Relaxed crystal structures

Ba3FeMo2O9 (P4/mmm), relaxed in r2SCAN:
{"group": "P4/mmm", "cell": {"a": 4.018, "c": 12.219}, "sites": [["Fe", "1a", 0, 0, 0], ["Mo", "2g", 0, 0, 0.3343], ["Ba", "2h", 0.5, 0.5, 0.1539], ["Ba", "1d", 0.5, 0.5, 0.5], ["O", "2f", 0, 0.5, 0], ["O", "2g", 0, 0, 0.1774], ["O", "4i", 0, 0.5, 0.3372], ["O", "1b", 0, 0, 0.5]]}

Ba3FeMoTcO9 (P4mm), relaxed in r2SCAN:
{"group": "P4mm", "cell": {"a": 4, "c": 12.425}, "sites": [["Fe", "1a", 0, 0, 0], ["Mo", "1a", 0, 0, 0.3532], ["Tc", "1a", 0, 0, 0.6843], ["Ba", "1b", 0.5, 0.5, 0.1654], ["Ba", "1b", 0.5, 0.5, 0.523], ["Ba", "1b", 0.5, 0.5, 0.8557], ["O", "2c", 0.5, 0, 0.0173], ["O", "1a", 0, 0, 0.2051], ["O", "2c", 0.5, 0, 0.3576], ["O", "1a", 0, 0, 0.5163], ["O", "2c", 0.5, 0, 0.6814], ["O", "1a", 0, 0, 0.8429]]}

Sr3FeVReO9 (P4mm), relaxed in r2SCAN:
{"group": "P4mm", "cell": {"a": 3.883, "c": 11.867}, "sites": [["Fe", "1a", 0, 0, 0], ["Re", "1a", 0, 0, 0.3356], ["V", "1a", 0, 0, 0.6683], ["Sr", "1b", 0.5, 0.5, 0.1429], ["Sr", "1b", 0.5, 0.5, 0.5131], ["Sr", "1b", 0.5, 0.5, 0.8405], ["O", "2c", 0.5, 0, -0.0078], ["O", "1a", 0, 0, 0.1701], ["O", "2c", 0.5, 0, 0.3369], ["O", "1a", 0, 0, 0.5035], ["O", "2c", 0.5, 0, 0.6614], ["O", "1a", 0, 0, 0.8164]]}

Sr3FeWMoO9 (P4mm), relaxed in r2SCAN:
{"group": "P4mm", "cell": {"a": 3.943, "c": 12.14}, "sites": [["Fe", "1a", 0, 0, 0], ["Mo", "1a", 0, 0, 0.3215], ["W", "1a", 0, 0, 0.6523], ["Sr", "1b", 0.5, 0.5, 0.1395], ["Sr", "1b", 0.5, 0.5, 0.4778], ["Sr", "1b", 0.5, 0.5, 0.8496], ["O", "2c", 0.5, 0, -0.0162], ["O", "1a", 0, 0, 0.1581], ["O", "2c", 0.5, 0, 0.3259], ["O", "1a", 0, 0, 0.4921], ["O", "2c", 0.5, 0, 0.6468], ["O", "1a", 0, 0, 0.805]]}

Ba3FeWMoO9 (P4mm), relaxed in r2SCAN:
{"group": "P4mm", "cell": {"a": 4.002, "c": 12.624}, "sites": [["Fe", "1a", 0, 0, 0], ["Mo", "1a", 0, 0, 0.3112], ["W", "1a", 0, 0, 0.638], ["Ba", "1b", 0.5, 0.5, 0.1383], ["Ba", "1b", 0.5, 0.5, 0.4691], ["Ba", "1b", 0.5, 0.5, 0.8355], ["O", "2c", 0.5, 0, -0.0219], ["O", "1a", 0, 0, 0.1521], ["O", "2c", 0.5, 0, 0.3141], ["O", "1a", 0, 0, 0.482], ["O", "2c", 0.5, 0, 0.6335], ["O", "1a", 0, 0, 0.7831]]}

Ba3FeMo2O9 (P4mm), relaxed in r2SCAN:
{"group": "P4mm", "cell": {"a": 4.007, "c": 12.43}, "sites": [["Fe", "1a", 0, 0, 0], ["Mo", "1a", 0, 0, 0.3184], ["Mo", "1a", 0, 0, 0.6459], ["Ba", "1b", 0.5, 0.5, 0.141], ["Ba", "1b", 0.5, 0.5, 0.4811], ["Ba", "1b", 0.5, 0.5, 0.8345], ["O", "2c", 0.5, 0, -0.0169], ["O", "1a", 0, 0, 0.1579], ["O", "2c", 0.5, 0, 0.3198], ["O", "1a", 0, 0, 0.4841], ["O", "2c", 0.5, 0, 0.6417], ["O", "1a", 0, 0, 0.7945]]}

Ba2SrFeMo2O9 (P4mm), relaxed in r2SCAN:
{"group": "P4mm", "cell": {"a": 3.979, "c": 12.398}, "sites": [["Fe", "1a", 0, 0, 0], ["Mo", "1a", 0, 0, 0.3204], ["Mo", "1a", 0, 0, 0.6399], ["Ba", "1b", 0.5, 0.5, 0.1415], ["Sr", "1b", 0.5, 0.5, 0.4798], ["Ba", "1b", 0.5, 0.5, 0.8322], ["O", "2c", 0.5, 0, -0.018], ["O", "1a", 0, 0, 0.1585], ["O", "2c", 0.5, 0, 0.3243], ["O", "1a", 0, 0, 0.4813], ["O", "2c", 0.5, 0, 0.6331], ["O", "1a", 0, 0, 0.7895]]}

Ba2CaFeMo2O9 (Pc), relaxed in r2SCAN:
{"group": "Pc", "cell": {"a": 12.455, "b": 5.582, "c": 5.588, "beta": 89.96}, "sites": [["Fe", "2a", 0, 0.7479, 0.5], ["Mo", "2a", 0.3201, 0.7529, 0.5005], ["Mo", "2a", 0.6332, 0.7529, 0.5001], ["Ba", "2a", 0.1401, 0.7511, -0.0008], ["Ca", "2a", 0.4774, 0.7406, 0.023], ["Ba", "2a", 0.8295, 0.7522, 0.0002], ["O", "2a", 0.9794, 0.5013, 0.2488], ["O", "2a", 0.9802, -0.0008, 0.7509], ["O", "2a", 0.1576, 0.7426, 0.5007], ["O", "2a", 0.3311, 0.4741, 0.2764], ["O", "2a", 0.3198, 0.0269, 0.7236], ["O", "2a", 0.4778, 0.7709, 0.4954], ["O", "2a", 0.6172, 0.4682, 0.2816], ["O", "2a", 0.6317, 0.0333, 0.7168], ["O", "2a", 0.7817, 0.7363, 0.5017]]}

Sr3FeVReO9 (P3m1), relaxed in r2SCAN:
{"group": "P3m1", "cell": {"a": 5.519, "c": 6.775}, "sites": [["Sr", "1a", 0, 0, 0.995], ["Sr", "1b", "1/3", "2/3", 0.6658], ["Sr", "1c", "2/3", "1/3", 0.3476], ["Fe", "1a", 0, 0, 0.5094], ["Re", "1b", "1/3", "2/3", 0.1666], ["V", "1c", "2/3", "1/3", 0.8302], ["O", "3d", 0.5004, 0.4996, 0.0022], ["O", "3d", 0.1694, 0.8306, 0.331], ["O", "3d", 0.8288, 0.1712, 0.6767]]}

Sr3FeVReO9 (P63mc), relaxed in r2SCAN:
{"group": "P6_3mc", "cell": {"a": 5.601, "c": 13.498}, "sites": [["Sr", "2a", 0, 0, 0.25], ["Sr", "2b", "1/3", "2/3", 0.103], ["Sr", "2b", "1/3", "2/3", 0.4115], ["Fe", "2a", 0, 0, 0.0029], ["Re", "2b", "1/3", "2/3", 0.8423], ["V", "2b", "1/3", "2/3", 0.6568], ["O", "6c", 0.5034, 0.4966, 0.2554], ["O", "6c", 0.8296, 0.1704, 0.0906], ["O", "6c", 0.831, 0.169, 0.42]]}

Sr3FeVReO9 (P-3m1), relaxed in r2SCAN:
{"group": "P-3m1", "cell": {"a": 5.52, "c": 13.561}, "sites": [["V", "1a", 0, 0, 0], ["V", "1b", 0, 0, 0.5], ["Re", "2d", "1/3", "2/3", 0.1654], ["Fe", "2d", "1/3", "2/3", 0.6636], ["Sr", "2d", "1/3", "2/3", 0.9134], ["Sr", "2c", 0, 0, 0.2612], ["Sr", "2d", "1/3", "2/3", 0.4237], ["O", "6i", 0.1676, 0.8324, 0.0821], ["O", "6i", 0.4974, 0.5026, 0.246], ["O", "6i", 0.8387, 0.1613, 0.4188]]}
